Relaxed structures from a DFT study of an NbOI2-type monolayer of NbOI2; at -2% biaxial strain

They can include metastable forms, forms that only their symmetry keeps from distorting, and reference structures, such as a clean host or a free molecule. Many lattices were held, and may come from another functional.

A free-standing sheet (4 I, 2 Nb and 2 O atoms), relaxed in r2SCAN+rVV10:
8
Lattice="3.8159 0 0 0 7.361 0 0 0 19" pbc="T T F"
I 0.049 0 7.181
I 0.049 3.68 7.58
Nb 0.048 1.531 9.5
O 1.957 1.585 9.5
Nb 0.049 5.83 9.5
O 1.957 5.776 9.5
I 0.049 3.68 11.42
I 0.049 0 11.819

A free-standing sheet (4 I, 2 Nb and 2 O atoms), relaxed in r2SCAN:
8
Lattice="3.8372 0 0 0 7.399 0 0 0 19" pbc="T T F"
I 0.049 0 7.183
I 0.049 3.699 7.584
Nb 0.048 1.538 9.5
O 1.967 1.585 9.5
O 1.967 5.814 9.5
Nb 0.049 5.861 9.5
I 0.049 3.699 11.416
I 0.049 0 11.817

A free-standing sheet (4 I, 2 Nb and 2 O atoms), relaxed in PBEsol:
8
Lattice="3.7826 0 0 0 7.3171 0 0 0 19" pbc="T T F"
I 0.048 0 7.204
I 0.048 3.659 7.595
Nb 0.048 1.527 9.5
O 1.939 1.608 9.5
O 1.939 5.709 9.5
Nb 0.048 5.79 9.5
I 0.048 3.659 11.405
I 0.048 0 11.796

A free-standing sheet (4 I, 2 Nb and 2 O atoms), relaxed in LDA:
8
Lattice="3.757 0 0 0 7.2542 0 0 0 19" pbc="T T F"
I 0.048 0 7.249
I 0.048 3.614 7.633
Nb 0.048 1.516 9.522
O 1.926 5.644 9.472
Nb 0.048 5.739 9.544
O 1.926 1.609 9.593
I 0.048 3.64 11.433
I 0.048 0 11.817

A free-standing sheet (4 I, 2 Nb and 2 O atoms), relaxed in LDA:
8
Lattice="3.757 0 0 0 7.2542 0 0 0 19" pbc="T T F"
I 0.048 0 7.216
I 0.048 3.627 7.601
Nb 0.048 1.515 9.5
O 1.926 1.612 9.5
O 1.926 5.642 9.5
Nb 0.048 5.739 9.5
I 0.048 3.627 11.399
I 0.048 0 11.784
